Relaxed structures from a DFT study of these cases:
- the reaction O-H* + IMe → O* and (IMe·H)* (IMe = 1,3-dimethylimidazol-2-ylidene) on methylated amorphous SiO2 (a model of SiOCH), with 2.8 Si-CH3 and 1.4 OH per nm²
- 1,3-dimethylimidazol-2-ylidene adsorbed on methylated amorphous SiO2 (a model of SiOCH), with 2.8 Si-CH3 and 1.4 OH per nm²

They can include metastable forms and reference structures, such as a clean host or a free molecule. Learned potentials proposed many of the starting structures, and made any amorphous part.

A slab (C9H28N2O56Si29), relaxed in r2SCAN+rVV10 with the first 34 atoms held:
124
Lattice="12.0481 0 0 -0.1842 12.0409 0 0 0 32.5" pbc="T T F"
H 6.495 8.504 6
H 1.397 2.37 6.221
H 5.891 4.253 6.189
H 11.44 11.547 6.236
O 0.269 11.59 6.618
O 0.771 2.226 6.933
O 8.161 3.645 7.092
H 10.634 4.226 7.212
Si 6.606 3.958 7.436
Si 6.571 8.685 7.449
Si 0.771 0.764 7.654
O 7.192 10.182 7.744
H 2.94 4.14 7.884
Si 9.444 3.98 8.027
O 5.941 2.668 8.148
O 7.549 7.546 8.092
O 5.076 8.57 8.086
O 2.237 0.405 8.21
O 6.488 5.182 8.481
O 9.145 0.083 8.704
O 11.695 0.874 8.784
O 9.067 5.368 8.81
O 3.884 10.753 8.875
O 9.703 2.679 8.951
Si 7.654 6.183 8.968
Si 7.948 10.878 9
Si 3.326 0.06 9.346
Si 10.2 1.178 9.301
Si 4.285 9.267 9.312
O 8.806 9.659 9.647
O 2.968 8.441 9.835
O 6.863 11.426 10.101
O 5.329 9.28 10.562
O 2.308 11.819 10.685
Si 3.015 4.299 9.33
O 3.017 5.894 9.464
O 4.474 1.163 9.663
Si 5.367 2.515 9.67
O 4.381 3.743 9.991
O 1.8 3.605 10.151
O 7.306 6.465 10.516
Si 2.851 7.022 10.577
O 6.536 2.635 10.807
O 10.321 1.083 10.903
Si 9.203 9.486 11.214
O 1.409 6.781 11.285
O 11.724 3.251 11.538
O 10.678 10.033 11.489
O 4.135 7.031 11.583
Si 1.292 3.311 11.663
O 9.019 7.971 11.719
Si 7.092 11.47 11.714
Si 10.467 2.319 11.94
O 9.042 3.153 11.879
Si 4.969 8.401 11.917
Si 7.578 2.416 12.035
Si 7.676 7.094 11.95
Si 2.003 0.291 12.132
O 7.927 0.851 12.054
O 8.17 10.35 12.097
O 1.971 1.929 12.213
O 0.317 11.831 12.331
O 6.408 7.963 12.519
O 1.681 4.566 12.651
Si 1.155 6.117 12.749
O 5.862 11.274 12.745
Si 11.426 10.616 12.799
O 3.975 9.248 12.866
O 8.006 5.966 13.033
O 0.272 9.358 13.291
O 2.746 11.62 13.258
O 10.767 1.812 13.423
O 11.694 6.128 13.352
O 7.055 2.759 13.534
H 9.228 3.88 13.743
O 1.928 7.167 13.736
O 10.407 11.249 13.895
Si 3.352 10.279 13.955
Si 1.131 8.476 14.34
Si 5.963 11.253 14.409
Si 10.339 0.712 14.551
O 9.166 4.272 14.624
Si 8.504 5.765 14.572
H 3.796 2.1 14.695
H 7.064 9.128 14.72
H 8.278 10.402 14.716
O 8.758 0.997 14.8
O 6.204 0.739 14.934
Si 7.384 1.859 14.896
H 2.093 2.557 14.922
Si 11.305 6.471 14.935
O 2.268 9.489 14.881
O 4.531 10.71 14.947
O 9.714 6.797 14.967
C 7.277 10.145 15.052
C 3.03 2.347 15.431
H 6.231 5.449 15.419
O 0.067 7.844 15.387
H 11.454 4.144 15.738
C 7.096 6.043 15.719
H 6.807 7.095 15.685
O 11.133 0.9 15.907
H 0.142 0.769 15.984
H 3.341 3.228 15.995
H 0.896 5.061 16.047
C 11.852 5.111 16.047
H 7.256 10.162 16.145
N 2.818 1.228 16.328
C 1.668 0.512 16.385
C 7.252 2.763 16.491
H 6.335 3.35 16.555
H 8.104 3.409 16.678
H 7.347 5.8 16.752
H 11.535 5.3 17.075
C 3.77 0.745 17.202
H -0.123 10.746 17.151
H 4.759 1.162 17.264
H 7.221 2.004 17.277
N 1.747 11.607 17.318
H 1.194 9.595 17.464
C 0.798 10.581 17.704
C 3.022 11.728 17.832
H 3.419 11.052 18.569
H 0.593 10.641 18.774

A slab (C9H28N2O56Si29), relaxed in r2SCAN+rVV10 with the first 34 atoms held:
124
Lattice="12.0481 0 0 -0.1842 12.0409 0 0 0 32.5" pbc="T T F"
H 6.495 8.504 6
H 1.397 2.37 6.221
H 5.891 4.253 6.189
H 11.44 11.547 6.236
O 0.269 11.59 6.618
O 0.771 2.226 6.933
O 8.161 3.645 7.092
H 10.634 4.226 7.212
Si 6.606 3.958 7.436
Si 6.571 8.685 7.449
Si 0.771 0.764 7.654
O 7.192 10.182 7.744
H 2.94 4.14 7.884
Si 9.444 3.98 8.027
O 5.941 2.668 8.148
O 7.549 7.546 8.092
O 5.076 8.57 8.086
O 2.237 0.405 8.21
O 6.488 5.182 8.481
O 9.145 0.083 8.704
O 11.695 0.874 8.784
O 9.067 5.368 8.81
O 3.884 10.753 8.875
O 9.703 2.679 8.951
Si 7.654 6.183 8.968
Si 7.948 10.878 9
Si 3.326 0.06 9.346
Si 10.2 1.178 9.301
Si 4.285 9.267 9.312
O 8.806 9.659 9.647
O 2.968 8.441 9.835
O 6.863 11.426 10.101
O 5.329 9.28 10.562
O 2.308 11.819 10.685
Si 3.014 4.298 9.33
O 3.014 5.893 9.464
O 4.473 1.164 9.663
Si 5.367 2.516 9.669
O 4.381 3.744 9.991
O 1.8 3.602 10.152
O 7.305 6.465 10.516
Si 2.851 7.022 10.577
O 6.537 2.637 10.806
O 10.321 1.083 10.903
Si 9.203 9.486 11.215
O 1.409 6.783 11.285
O 11.725 3.25 11.542
O 10.678 10.033 11.49
O 4.136 7.03 11.581
Si 1.293 3.31 11.664
O 9.019 7.971 11.719
Si 7.092 11.47 11.713
Si 10.467 2.318 11.941
O 9.042 3.153 11.88
Si 7.675 7.095 11.95
Si 4.968 8.4 11.917
Si 7.577 2.416 12.034
Si 2.004 0.29 12.133
O 7.926 0.852 12.052
O 8.171 10.351 12.097
O 1.972 1.928 12.215
O 0.317 11.83 12.333
O 6.407 7.964 12.519
O 1.682 4.566 12.651
Si 1.156 6.117 12.749
O 5.862 11.274 12.745
Si 11.425 10.615 12.801
O 3.972 9.246 12.864
O 8.005 5.966 13.032
O 0.271 9.357 13.294
O 2.745 11.618 13.259
O 10.765 1.809 13.425
O 11.695 6.128 13.351
O 7.05 2.759 13.532
H 9.227 3.879 13.743
O 1.929 7.166 13.738
O 10.407 11.248 13.898
Si 3.352 10.276 13.955
Si 1.132 8.475 14.342
Si 5.964 11.253 14.408
Si 10.333 0.711 14.553
O 9.162 4.272 14.624
Si 8.504 5.767 14.57
H 3.788 2.062 14.728
H 7.071 9.13 14.714
H 8.28 10.408 14.72
O 8.751 0.996 14.793
O 6.198 0.739 14.935
Si 7.379 1.859 14.895
H 2.083 2.519 14.946
Si 11.305 6.468 14.934
O 2.268 9.487 14.884
O 4.534 10.704 14.945
O 9.714 6.797 14.965
C 7.279 10.147 15.051
H 6.23 5.461 15.417
O 0.069 7.84 15.389
C 3.016 2.304 15.46
H 11.441 4.14 15.728
C 7.097 6.048 15.72
H 6.814 7.103 15.69
O 11.119 0.901 15.912
H 0.129 0.754 16.001
H 3.324 3.179 16.035
H 0.89 5.043 16.039
C 11.847 5.102 16.04
H 7.254 10.159 16.144
N 2.798 1.178 16.347
C 1.638 0.48 16.41
C 7.249 2.764 16.489
H 6.332 3.351 16.554
H 8.101 3.411 16.674
H 7.349 5.8 16.751
H 11.532 5.288 17.07
C 3.749 0.673 17.208
H 11.874 10.734 17.174
H 4.747 1.072 17.262
H 7.221 2.006 17.276
N 1.709 11.565 17.334
H 1.126 9.561 17.473
C 0.747 10.552 17.721
C 2.99 11.661 17.836
H 3.382 10.972 18.564
H 0.549 10.61 18.792

A slab (C9H28N2O56Si29), relaxed in r2SCAN+rVV10 with the first 34 atoms held:
124
Lattice="12.0481 0 0 -0.1842 12.0409 0 0 0 32.5" pbc="T T F"
H 6.495 8.504 6
H 1.397 2.37 6.221
H 5.891 4.253 6.189
H 11.44 11.547 6.236
O 0.269 11.59 6.618
O 0.771 2.226 6.933
O 8.161 3.645 7.092
H 10.634 4.226 7.212
Si 6.606 3.958 7.436
Si 6.571 8.685 7.449
Si 0.771 0.764 7.654
O 7.192 10.182 7.744
H 2.94 4.14 7.884
Si 9.444 3.98 8.027
O 5.941 2.668 8.148
O 7.549 7.546 8.092
O 5.076 8.57 8.086
O 2.237 0.405 8.21
O 6.488 5.182 8.481
O 9.145 0.083 8.704
O 11.695 0.874 8.784
O 9.067 5.368 8.81
O 3.884 10.753 8.875
O 9.703 2.679 8.951
Si 7.654 6.183 8.968
Si 7.948 10.878 9
Si 3.326 0.06 9.346
Si 10.2 1.178 9.301
Si 4.285 9.267 9.312
O 8.806 9.659 9.647
O 2.968 8.441 9.835
O 6.863 11.426 10.101
O 5.329 9.28 10.562
O 2.308 11.819 10.685
Si 3.016 4.298 9.331
O 3.019 5.894 9.467
O 4.473 1.164 9.665
Si 5.369 2.515 9.671
O 4.381 3.743 9.992
O 1.801 3.607 10.157
O 7.301 6.466 10.515
Si 2.851 7.023 10.579
O 6.533 2.637 10.814
O 10.32 1.08 10.901
Si 9.207 9.484 11.212
O 1.41 6.782 11.287
O 11.72 3.247 11.536
O 10.686 10.022 11.473
O 4.132 7.033 11.59
Si 1.284 3.313 11.665
O 9.021 7.968 11.716
Si 7.098 11.469 11.713
O 9.044 3.152 11.877
Si 7.677 7.095 11.948
Si 4.971 8.401 11.917
Si 10.466 2.308 11.951
Si 7.583 2.416 12.038
Si 1.995 0.294 12.127
O 7.928 0.851 12.05
O 8.169 10.343 12.094
O 1.971 1.933 12.221
O 0.314 11.83 12.325
O 6.407 7.962 12.52
O 1.675 4.568 12.658
O 5.866 11.276 12.747
Si 1.154 6.122 12.752
Si 11.411 10.62 12.792
O 3.976 9.254 12.865
O 8.009 5.964 13.028
O 0.279 9.367 13.28
O 2.737 11.634 13.268
O 10.766 1.809 13.428
O 11.695 6.138 13.356
O 7.061 2.751 13.542
O 1.929 7.175 13.74
H 9.259 3.869 13.759
Si 3.354 10.286 13.949
O 10.377 11.239 13.861
Si 1.128 8.488 14.333
Si 5.974 11.252 14.407
Si 10.393 0.702 14.597
H 4.077 2.159 14.612
O 9.18 4.279 14.631
Si 8.509 5.766 14.564
H 7.072 9.12 14.696
H 8.28 10.403 14.726
O 8.781 0.985 14.795
H 2.413 2.754 14.824
O 6.222 0.735 14.947
Si 7.423 1.845 14.897
Si 11.302 6.485 14.936
O 2.265 9.505 14.883
O 4.53 10.726 14.944
O 9.711 6.806 14.967
C 7.278 10.132 15.048
C 3.333 2.486 15.337
H 6.228 5.455 15.378
O 0.066 7.86 15.386
H 11.475 4.156 15.738
C 7.091 6.039 15.703
H 6.808 7.094 15.676
O 11.26 0.835 15.875
H 0.868 1 15.914
H 3.708 3.347 15.889
H 0.899 5.098 16.067
C 11.854 5.128 16.052
H 7.245 10.132 16.14
N 3.048 1.399 16.263
C 1.866 0.785 16.375
C 7.29 2.756 16.492
H 6.378 3.349 16.568
H 8.146 3.402 16.665
H 7.326 5.782 16.736
C 3.951 0.816 17.123
H 11.521 5.311 17.077
H 4.979 1.126 17.156
H -0.161 11.302 17.157
H 7.276 2.002 17.284
H 0.993 9.941 17.348
N 1.818 11.859 17.285
C 0.741 10.953 17.663
C 3.107 11.86 17.767
H 3.446 11.144 18.493
H 0.607 10.984 18.743

A slab (C9H28N2O56Si29), relaxed in r2SCAN+rVV10 with the first 34 atoms held:
124
Lattice="12.0481 0 0 -0.1842 12.0409 0 0 0 32.5" pbc="T T F"
H 6.495 8.504 6
H 1.397 2.37 6.221
H 5.891 4.253 6.189
H 11.44 11.547 6.236
O 0.269 11.59 6.618
O 0.771 2.226 6.933
O 8.161 3.645 7.092
H 10.634 4.226 7.212
Si 6.606 3.958 7.436
Si 6.571 8.685 7.449
Si 0.771 0.764 7.654
O 7.192 10.182 7.744
H 2.94 4.14 7.884
Si 9.444 3.98 8.027
O 5.941 2.668 8.148
O 7.549 7.546 8.092
O 5.076 8.57 8.086
O 2.237 0.405 8.21
O 6.488 5.182 8.481
O 9.145 0.083 8.704
O 11.695 0.874 8.784
O 9.067 5.368 8.81
O 3.884 10.753 8.875
O 9.703 2.679 8.951
Si 7.654 6.183 8.968
Si 7.948 10.878 9
Si 3.326 0.06 9.346
Si 10.2 1.178 9.301
Si 4.285 9.267 9.312
O 8.806 9.659 9.647
O 2.968 8.441 9.835
O 6.863 11.426 10.101
O 5.329 9.28 10.562
O 2.308 11.819 10.685
Si 2.971 4.302 9.343
O 2.892 5.889 9.535
O 4.459 1.173 9.652
Si 5.337 2.526 9.655
O 4.359 3.762 9.976
O 1.775 3.572 10.163
O 7.258 6.488 10.488
Si 2.836 7.047 10.632
O 6.505 2.612 10.789
O 10.332 1.11 10.909
Si 9.224 9.457 11.225
O 11.649 3.343 11.516
O 1.447 6.923 11.451
O 4.173 7.01 11.569
O 10.697 9.963 11.613
Si 1.224 3.348 11.674
O 9.007 7.932 11.71
Si 7.103 11.449 11.713
Si 10.418 2.383 11.907
O 8.965 3.158 11.883
Si 7.656 7.069 11.926
Si 4.995 8.385 11.897
Si 7.515 2.385 12.026
Si 2.004 0.282 12.145
O 7.936 0.835 12.058
O 8.182 10.33 12.091
O 1.794 1.91 12.211
O 6.425 7.962 12.53
O 0.436 11.602 12.529
O 1.624 4.609 12.651
O 4.007 9.26 12.791
O 5.887 11.248 12.755
O 7.896 5.842 12.925
Si 1.094 6.171 12.854
Si 11.379 10.518 12.991
O 2.951 11.785 13.172
O 11.564 6.087 13.251
O 10.726 1.903 13.412
O 6.908 2.695 13.497
H 9.091 3.755 13.749
O 11.902 9.258 13.826
Si 3.359 10.338 13.809
O 10.292 11.345 13.908
O 1.754 7.119 14.013
Si 5.948 11.201 14.414
Si 10.253 0.795 14.492
Si 8.258 5.615 14.491
O 2.126 9.64 14.488
O 8.861 4.1 14.625
H 7.133 9.096 14.701
Si 11.072 6.249 14.826
Si 0.979 8.435 14.778
H 8.277 10.424 14.778
O 8.721 1.137 14.864
Si 7.265 1.884 14.902
O 9.479 6.596 14.901
O 4.513 10.628 14.91
O 6.194 0.669 14.971
H 11.38 3.818 15.11
C 7.277 10.112 15.072
H 5.926 5.383 15.206
H 6.538 7.026 15.412
C 6.785 5.969 15.536
O 11.8 7.503 15.507
H 3.486 7.29 15.614
C 11.559 4.698 15.729
O 11.19 0.913 15.822
H 0.578 4.75 15.961
H 11.298 1.802 16.172
H 4.595 8.533 16.229
H 7.22 10.098 16.164
C 6.987 2.783 16.486
H 6.049 3.339 16.461
C 3.857 7.781 16.51
H 6.96 5.782 16.596
C 1.555 8.716 16.637
H 11.008 4.588 16.666
H 11.026 9.304 16.698
H 7.795 3.456 16.758
H 11.653 10.945 17.006
H 4.305 7.041 17.172
N 2.746 8.427 17.194
H 6.887 2.018 17.259
C 11.575 9.931 17.397
N 0.852 9.356 17.591
H 11.059 9.945 18.356
C 2.797 8.891 18.492
C 1.604 9.483 18.74
H 3.661 8.746 19.115
H 1.226 9.975 19.618

A slab (C9H28N2O56Si29), relaxed in r2SCAN+rVV10 with the first 34 atoms held:
124
Lattice="12.0481 0 0 -0.1842 12.0409 0 0 0 32.5" pbc="T T F"
H 6.495 8.504 6
H 1.397 2.37 6.221
H 5.891 4.253 6.189
H 11.44 11.547 6.236
O 0.269 11.59 6.618
O 0.771 2.226 6.933
O 8.161 3.645 7.092
H 10.634 4.226 7.212
Si 6.606 3.958 7.436
Si 6.571 8.685 7.449
Si 0.771 0.764 7.654
O 7.192 10.182 7.744
H 2.94 4.14 7.884
Si 9.444 3.98 8.027
O 5.941 2.668 8.148
O 7.549 7.546 8.092
O 5.076 8.57 8.086
O 2.237 0.405 8.21
O 6.488 5.182 8.481
O 9.145 0.083 8.704
O 11.695 0.874 8.784
O 9.067 5.368 8.81
O 3.884 10.753 8.875
O 9.703 2.679 8.951
Si 7.654 6.183 8.968
Si 7.948 10.878 9
Si 3.326 0.06 9.346
Si 10.2 1.178 9.301
Si 4.285 9.267 9.312
O 8.806 9.659 9.647
O 2.968 8.441 9.835
O 6.863 11.426 10.101
O 5.329 9.28 10.562
O 2.308 11.819 10.685
Si 3.015 4.298 9.33
O 3.017 5.894 9.463
O 4.474 1.163 9.663
Si 5.367 2.515 9.669
O 4.381 3.743 9.991
O 1.8 3.604 10.152
O 7.306 6.465 10.516
Si 2.851 7.022 10.577
O 6.537 2.636 10.807
O 10.322 1.084 10.903
Si 9.203 9.486 11.214
O 1.409 6.781 11.285
O 11.725 3.251 11.542
O 10.679 10.033 11.488
O 4.135 7.031 11.582
Si 1.294 3.311 11.664
O 9.02 7.971 11.719
Si 7.093 11.47 11.713
Si 10.467 2.319 11.941
O 9.043 3.153 11.879
Si 4.969 8.4 11.917
Si 7.578 2.416 12.034
Si 7.676 7.095 11.951
Si 2.004 0.291 12.132
O 7.929 0.851 12.052
O 8.171 10.35 12.097
O 1.973 1.928 12.214
O 0.318 11.831 12.334
O 6.408 7.964 12.519
O 1.684 4.566 12.652
Si 1.157 6.117 12.749
O 5.862 11.275 12.745
Si 11.425 10.616 12.799
O 3.974 9.247 12.865
O 8.006 5.967 13.035
O 0.272 9.357 13.291
O 2.747 11.62 13.258
O 10.765 1.81 13.424
O 11.698 6.126 13.354
O 7.054 2.759 13.533
H 9.23 3.881 13.744
O 1.931 7.168 13.736
O 10.405 11.248 13.894
Si 3.354 10.279 13.954
Si 1.133 8.476 14.34
Si 5.964 11.253 14.408
Si 10.334 0.71 14.551
O 9.168 4.274 14.625
Si 8.507 5.768 14.572
H 3.783 2.055 14.717
H 7.069 9.129 14.715
H 8.28 10.405 14.714
O 8.753 0.996 14.797
O 6.2 0.738 14.937
Si 7.381 1.859 14.896
Si 11.307 6.471 14.936
O 2.269 9.489 14.882
O 4.533 10.708 14.945
H 2.089 2.538 14.962
O 9.717 6.8 14.964
C 7.28 10.146 15.049
H 6.239 5.454 15.433
O 0.071 7.844 15.387
C 3.026 2.308 15.461
H 11.453 4.145 15.745
C 7.105 6.048 15.727
H 6.817 7.101 15.693
O 11.124 0.897 15.909
H 0.133 0.757 15.995
H 3.355 3.176 16.034
H 0.893 5.062 16.06
C 11.849 5.113 16.052
H 7.258 10.161 16.142
N 2.805 1.183 16.349
C 1.645 0.485 16.409
C 7.25 2.764 16.49
H 6.33 3.346 16.557
H 8.099 3.415 16.673
H 7.363 5.807 16.758
H 11.526 5.305 17.078
C 3.754 0.679 17.213
H 11.878 10.741 17.172
H 4.751 1.081 17.271
H 7.227 2.006 17.277
N 1.715 11.569 17.332
H 1.128 9.565 17.467
C 0.752 10.557 17.718
C 2.994 11.667 17.839
H 3.385 10.977 18.567
H 0.554 10.613 18.789

A slab (C9H28N2O56Si29), relaxed in r2SCAN+rVV10 with the first 34 atoms held:
124
Lattice="12.0481 0 0 -0.1842 12.0409 0 0 0 32.5" pbc="T T F"
H 6.495 8.504 6
H 1.397 2.37 6.221
H 5.891 4.253 6.189
H 11.44 11.547 6.236
O 0.269 11.59 6.618
O 0.771 2.226 6.933
O 8.161 3.645 7.092
H 10.634 4.226 7.212
Si 6.606 3.958 7.436
Si 6.571 8.685 7.449
Si 0.771 0.764 7.654
O 7.192 10.182 7.744
H 2.94 4.14 7.884
Si 9.444 3.98 8.027
O 5.941 2.668 8.148
O 7.549 7.546 8.092
O 5.076 8.57 8.086
O 2.237 0.405 8.21
O 6.488 5.182 8.481
O 9.145 0.083 8.704
O 11.695 0.874 8.784
O 9.067 5.368 8.81
O 3.884 10.753 8.875
O 9.703 2.679 8.951
Si 7.654 6.183 8.968
Si 7.948 10.878 9
Si 3.326 0.06 9.346
Si 10.2 1.178 9.301
Si 4.285 9.267 9.312
O 8.806 9.659 9.647
O 2.968 8.441 9.835
O 6.863 11.426 10.101
O 5.329 9.28 10.562
O 2.308 11.819 10.685
Si 3.007 4.285 9.331
O 3.024 5.882 9.455
O 4.477 1.158 9.661
Si 5.366 2.511 9.666
O 4.372 3.731 9.995
O 1.787 3.587 10.146
O 7.314 6.458 10.519
Si 2.856 7.015 10.561
O 6.548 2.629 10.783
O 10.298 1.058 10.897
O 1.403 6.768 11.248
Si 9.187 9.509 11.229
O 11.721 3.195 11.576
O 4.135 7.027 11.573
O 10.636 10.078 11.584
Si 1.286 3.283 11.661
O 9.02 7.986 11.722
Si 7.067 11.486 11.712
O 9.043 3.146 11.864
Si 7.689 7.092 11.948
Si 4.976 8.391 11.914
Si 10.444 2.267 11.97
Si 7.575 2.435 12.026
Si 2.003 0.277 12.137
O 7.891 0.859 12.105
O 8.127 10.351 12.102
O 1.981 1.914 12.225
O 0.319 11.822 12.368
O 6.412 7.944 12.519
O 1.69 4.553 12.628
Si 1.17 6.1 12.71
O 5.812 11.283 12.713
O 4 9.23 12.888
Si 11.401 10.652 12.892
O 8.048 5.973 13.037
O 11.714 6.097 13.33
O 2.74 11.593 13.258
O 10.68 1.721 13.427
O 0.224 9.362 13.378
O 7.017 2.845 13.493
O 1.947 7.167 13.678
H 9.222 3.829 13.885
Si 3.368 10.27 13.96
O 10.456 11.282 14.056
Si 1.159 8.452 14.335
Si 5.946 11.297 14.369
Si 8.516 5.803 14.581
H 7.164 9.209 14.59
O 9.114 4.289 14.729
H 8.27 10.576 14.674
Si 10.394 0.747 14.801
O 6.251 0.771 14.876
O 8.809 1.323 14.917
Si 7.333 1.984 14.88
Si 11.351 6.415 14.914
O 2.291 9.464 14.883
H 0.218 1.928 14.957
O 9.77 6.791 14.968
C 7.292 10.217 14.985
O 4.535 10.744 14.952
O 0.155 7.744 15.4
H 6.235 5.621 15.464
O 11.753 1.379 15.559
H 6.868 7.26 15.6
H 11.448 4.075 15.685
C 7.122 6.204 15.712
H 9.528 9.269 15.789
H 0.903 4.957 16.03
C 11.86 5.028 16.012
H 11.205 9.757 16.047
H 7.246 10.183 16.077
H 5.865 3.3 16.302
C 6.88 2.912 16.409
C 10.254 9.586 16.53
C 10.062 0.002 16.662
H 9.633 2.68 16.72
H 7.542 3.728 16.67
H 7.37 6.033 16.761
H 11.528 5.211 17.038
H 6.861 2.191 17.231
N 9.844 10.808 17.202
H 10.373 8.808 17.28
N 9.782 0.833 17.699
C 9.911 2.283 17.69
H 10.945 2.555 17.897
H 9.249 2.692 18.451
C 9.532 10.857 18.543
C 9.565 0.123 18.857
H 9.451 9.967 19.141
H 9.331 0.607 19.788

A slab (C9H28N2O56Si29), relaxed in r2SCAN+rVV10 with the first 34 atoms held:
124
Lattice="12.0481 0 0 -0.1842 12.0409 0 0 0 32.5" pbc="T T F"
H 6.495 8.504 6
H 1.397 2.37 6.221
H 5.891 4.253 6.189
H 11.44 11.547 6.236
O 0.269 11.59 6.618
O 0.771 2.226 6.933
O 8.161 3.645 7.092
H 10.634 4.226 7.212
Si 6.606 3.958 7.436
Si 6.571 8.685 7.449
Si 0.771 0.764 7.654
O 7.192 10.182 7.744
H 2.94 4.14 7.884
Si 9.444 3.98 8.027
O 5.941 2.668 8.148
O 7.549 7.546 8.092
O 5.076 8.57 8.086
O 2.237 0.405 8.21
O 6.488 5.182 8.481
O 9.145 0.083 8.704
O 11.695 0.874 8.784
O 9.067 5.368 8.81
O 3.884 10.753 8.875
O 9.703 2.679 8.951
Si 7.654 6.183 8.968
Si 7.948 10.878 9
Si 3.326 0.06 9.346
Si 10.2 1.178 9.301
Si 4.285 9.267 9.312
O 8.806 9.659 9.647
O 2.968 8.441 9.835
O 6.863 11.426 10.101
O 5.329 9.28 10.562
O 2.308 11.819 10.685
Si 3.016 4.298 9.331
O 3.02 5.894 9.465
O 4.474 1.164 9.665
Si 5.369 2.515 9.671
O 4.381 3.743 9.992
O 1.801 3.607 10.157
O 7.303 6.464 10.517
Si 2.851 7.022 10.577
O 6.534 2.638 10.814
O 10.32 1.08 10.901
Si 9.206 9.483 11.212
O 1.41 6.781 11.286
O 11.721 3.247 11.537
O 10.686 10.02 11.473
O 4.132 7.034 11.587
Si 1.284 3.313 11.664
O 9.019 7.968 11.718
Si 7.098 11.469 11.713
O 9.045 3.152 11.878
Si 7.676 7.094 11.95
Si 4.97 8.401 11.916
O 7.928 0.851 12.05
Si 10.467 2.307 11.952
Si 7.583 2.416 12.038
Si 1.995 0.294 12.127
O 8.169 10.343 12.093
O 1.971 1.932 12.22
O 0.314 11.829 12.325
O 6.406 7.962 12.52
O 1.677 4.567 12.658
O 5.866 11.275 12.747
Si 1.156 6.121 12.751
Si 11.412 10.618 12.792
O 3.976 9.254 12.865
O 8.005 5.968 13.036
O 0.279 9.366 13.28
O 2.738 11.634 13.268
O 10.767 1.808 13.428
O 11.697 6.136 13.356
O 7.062 2.752 13.542
O 1.931 7.175 13.737
H 9.258 3.87 13.759
Si 3.355 10.287 13.948
O 10.377 11.238 13.861
Si 1.131 8.488 14.333
Si 5.974 11.253 14.407
Si 10.392 0.701 14.597
H 4.079 2.163 14.591
O 9.178 4.278 14.632
Si 8.512 5.766 14.57
H 7.07 9.121 14.708
H 8.28 10.403 14.717
O 8.779 0.983 14.792
H 2.424 2.779 14.813
O 6.221 0.737 14.945
Si 7.423 1.845 14.896
Si 11.307 6.483 14.936
O 2.267 9.504 14.883
O 4.53 10.726 14.944
O 9.716 6.805 14.967
C 7.28 10.137 15.049
C 3.344 2.501 15.32
H 6.239 5.458 15.423
O 0.071 7.857 15.386
H 11.468 4.155 15.744
C 7.109 6.04 15.728
H 6.83 7.096 15.71
O 11.256 0.834 15.876
H 0.877 1.021 15.9
H 3.734 3.359 15.866
H 0.904 5.085 16.054
C 11.859 5.126 16.051
H 7.257 10.147 16.142
N 3.053 1.421 16.251
C 1.871 0.807 16.363
C 7.294 2.754 16.493
H 6.392 3.365 16.563
H 8.16 3.383 16.674
H 7.364 5.78 16.756
C 3.953 0.84 17.116
H 11.539 5.315 17.079
H -0.161 11.332 17.15
H 4.981 1.15 17.152
H 7.259 1.999 17.283
H 0.993 9.968 17.339
N 1.819 11.885 17.278
C 0.741 10.98 17.656
C 3.107 11.888 17.763
H 3.444 11.175 18.493
H 0.61 11.01 18.736
